Relaxed surfaces of La4Zn3O9 (Pnma)

Miller indices refer to the conventional cell with roughly a = 5.6 Å, b = 28.4 Å, c = 5.8 Å. A slab's termination, or an adsorbate's site, needn't be the most stable one. Unless it was free, the lattice is the bulk crystal's, which may come from another functional.

A (161) slab (64 La, 144 O and 48 Zn atoms), relaxed in r2SCAN with the first 117 atoms held:
256
Lattice="7.9232 0 0 -0.7938 37.0101 0 0 0 29.5348" pbc="T T F"
La 0.298 27.901 12.044
Zn 6.242 30.689 12.121
Zn 2.338 25.339 12.326
Zn 6.291 25.345 12.319
La 6.361 19.35 12.415
O 4.847 7.044 12.478
O 6.675 11.89 12.472
La 2.511 19.281 12.497
O 6.513 1.403 12.607
O 1.145 3.68 12.567
O 0.871 9.551 12.606
O 2.541 16.628 12.595
O 4.324 25.465 12.578
O 5.994 32.542 12.568
La 4.354 22.812 12.676
O 0.189 30.203 12.701
O 2.017 35.049 12.696
Zn 4.527 16.754 12.848
La 0.504 22.743 12.759
Zn 0.574 16.748 12.854
O 3.126 1.046 13.033
O 6.519 16.869 13.042
O 2.68 32.14 13.048
O 6.167 35.404 13.006
Zn 0.623 11.404 13.052
La 6.567 14.193 13.13
La 2.741 14.109 13.23
La 2.738 8.296 13.357
Zn 5.039 11.122 13.39
O 2.165 27.382 13.412
O 5.101 29.613 13.406
La 6.834 8.212 13.458
O 6.783 5.37 13.743
O 2.155 21.227 13.711
O 6.432 23.906 13.707
Zn 0.839 5.576 13.829
Zn 4.792 5.581 13.823
O 2.806 5.852 13.902
O 6.774 26.979 13.892
La 4.089 36.611 13.901
O 2.282 24.273 14.002
La 0.239 36.542 13.984
O 4.268 18.681 14.072
O 6.691 20.871 14.137
La 2.796 3.009 14.226
O 0.753 15.278 14.207
La 6.869 2.94 14.309
O 4.184 12.572 14.318
O 0.23 33.699 14.308
Zn 2.197 33.976 14.381
Zn 6.167 33.97 14.387
O 4.527 15.646 14.503
O 0.881 18.324 14.498
O 4.175 34.181 14.467
O 5.858 9.938 14.804
O 0.871 12.17 14.798
Zn 5.919 28.43 14.82
La 4.124 31.34 14.752
La 0.298 31.256 14.852
La 0.295 25.443 14.979
La 4.392 25.359 15.08
O 0.703 1.495 15.177
O 4.792 4.147 15.204
O 0.355 7.412 15.161
O 4.44 22.683 15.168
Zn 2.413 28.147 15.158
Zn 2.462 22.803 15.355
Zn 6.432 22.798 15.362
O 1.018 4.503 15.514
O 2.846 9.348 15.508
La 6.605 16.74 15.533
La 2.532 16.809 15.451
O 5.239 1.139 15.603
O 4.964 7.01 15.642
O 6.635 14.087 15.631
O 0.494 22.924 15.614
O 2.165 30.001 15.604
O 1.89 35.871 15.643
La 0.525 20.27 15.712
O 4.283 27.662 15.737
O 6.111 32.508 15.732
La 4.598 20.201 15.795
Zn 0.698 14.212 15.884
Zn 4.668 14.207 15.89
O 2.338 32.863 16.042
Zn 4.717 8.863 16.088
O 2.689 14.328 16.078
O 6.774 29.598 16.084
O 6.426 35.515 16.069
La 2.738 11.651 16.166
La 6.834 11.567 16.266
La 6.832 5.754 16.393
Zn 1.21 8.581 16.426
O 6.259 24.84 16.448
O 1.272 27.072 16.442
La 3.005 5.67 16.494
O 6.249 18.686 16.747
O 2.602 21.364 16.743
O 2.954 2.829 16.779
Zn 0.962 3.04 16.859
Zn 4.932 3.034 16.865
O 6.9 3.311 16.938
O 2.945 24.438 16.928
La 0.26 34.07 16.937
O 6.376 21.732 17.038
La 4.333 34.001 17.02
O 0.438 16.139 17.108
O 4.847 12.737 17.244
O 2.862 18.329 17.173
La 3.04 0.399 17.345
La 6.89 0.468 17.262
O 4.324 31.158 17.344
O 0.355 10.031 17.354
Zn 2.338 31.429 17.423
Zn 6.291 31.434 17.417
O 4.975 15.783 17.534
O 0.346 31.64 17.503
O 6.166 31.62 7.715
O 2.137 29.838 8.043
O 1.883 34.975 8.271
O 6.381 25.763 8.545
O 0.48 23.026 8.718
La 4.238 30.424 8.748
O 4.334 22.902 8.783
La 0.082 30.559 8.762
O 0.695 17.181 9.044
La 4 36.022 8.97
La 0.137 36.263 8.993
O 4.805 15.696 9.089
O 4.582 28.324 9.114
Zn 5.977 32.894 9.096
Zn 2.187 33.376 9.137
Zn 6.318 27.569 9.206
O 0.119 12.501 9.336
Zn 2.198 28.248 9.282
O 6.721 0.394 9.413
La 2.346 21.888 9.511
La 6.455 21.858 9.453
O 0.113 28.409 9.546
O 4.095 33.56 9.491
O 3.078 0.443 9.635
O 0.861 9.905 9.577
O 4.698 12.055 9.62
O 6.421 19.453 9.555
La 4.492 24.993 9.607
O 2.562 19.542 9.742
La 0.309 25.073 9.66
La 2.371 11.634 9.764
O 2.505 14.16 9.783
Zn 0.596 18.974 9.755
O 6.891 34.438 9.808
Zn 4.524 13.957 9.926
Zn 4.493 19.402 9.927
La 2.696 16.443 9.983
La 6.556 16.662 10.048
O 2.74 3.463 10.153
La 6.696 11.021 10.166
O 2.429 26.533 10.175
O 6.775 3.613 10.299
O 6.07 31.047 10.275
O 1.261 32.254 10.29
Zn 0.712 13.86 10.455
O 2.869 7.664 10.652
O 6.54 8.086 10.707
La 0.788 2.391 10.751
La 4.818 2.374 10.796
Zn 1 8.5 10.753
O 6.215 23.82 10.813
Zn 4.643 8.396 10.935
O 2.719 29.512 10.884
O 0.293 21.268 11.034
O 4.584 17.907 11.146
O 2.534 23.534 11.147
O 6.158 27.012 11.133
La 6.624 5.768 11.26
O 4.616 20.936 11.35
O 4.112 36.109 11.287
O 0.129 36.822 11.327
La 2.774 5.467 11.359
O -0.032 15.239 11.402
Zn 6.036 36.762 11.429
Zn 2.139 36.715 11.495
O 0.456 18.432 11.639
O 4.688 14.641 11.836
Zn 1.867 30.892 11.795
La 0.007 33.667 11.822
O 1.696 12.492 11.863
La 4.136 27.896 11.902
La 4.12 33.691 11.915
O 0.714 6.658 12.032
O 0.413 25.376 12.077
O 4.54 4.005 12.334
O 4.256 9.744 12.293
O 0.662 13.14 17.735
O 1.993 7.221 17.755
O 4.934 9.611 17.826
Zn 2.196 25.907 17.878
La 0.406 28.594 17.864
La 4.452 28.645 17.85
O 4.22 36.332 18.038
Zn 6.489 20.224 18.249
La 4.397 22.966 18.18
La 0.443 23.093 18.259
O 4.331 4.868 18.393
O 0.491 20.017 18.397
Zn 6.564 25.554 18.375
O 0.217 36.111 18.416
O 0.967 2.102 18.501
Zn 2.5 20.622 18.535
O 6.031 33.501 18.545
La 2.972 14.453 18.567
La 6.624 14.647 18.638
O 0.549 25.311 18.556
O 2.554 33.642 18.624
O 5.058 2.109 18.747
O 6.906 6.086 18.683
O 4.593 20.144 18.693
O 6.33 27.539 18.676
O 2.626 27.595 18.736
Zn 0.76 11.59 18.842
La 0.803 17.691 18.757
La 4.616 17.756 18.791
O 2.697 11.304 18.941
Zn 4.88 11.977 19.048
O 2.327 30.357 19.064
La 2.908 9.01 19.23
O 6.146 23.856 19.193
Zn 5.06 6.346 19.277
La 6.748 9.102 19.305
O 2.383 22.375 19.32
O 6.395 30.505 19.273
La 7.069 3.295 19.402
Zn 0.839 6.457 19.417
O 6.796 11.356 19.396
La 2.958 3.2 19.459
O 2.686 16.492 19.47
O 6.749 16.751 19.521
Zn 1.063 0.54 19.799
O 1.156 4.585 19.774
O 4.751 13.754 19.777
Zn 4.946 0.306 19.921
O 2.94 0.846 19.997
O 7.105 0.823 20.046
La 4.239 31.393 19.972
O 0.858 8.224 20.104
La 0.51 31.476 20.107
La 6.337 35.084 20.147
O 4.767 7.907 20.152
Zn 6.376 28.738 20.321
Zn 2.414 28.65 20.355
O 0.447 29.05 20.537
O 4.379 29.124 20.57
La 2.263 34.523 20.67
O 0.012 33.768 20.926
O 4.29 35.694 20.965
O 2.652 32.41 21.224
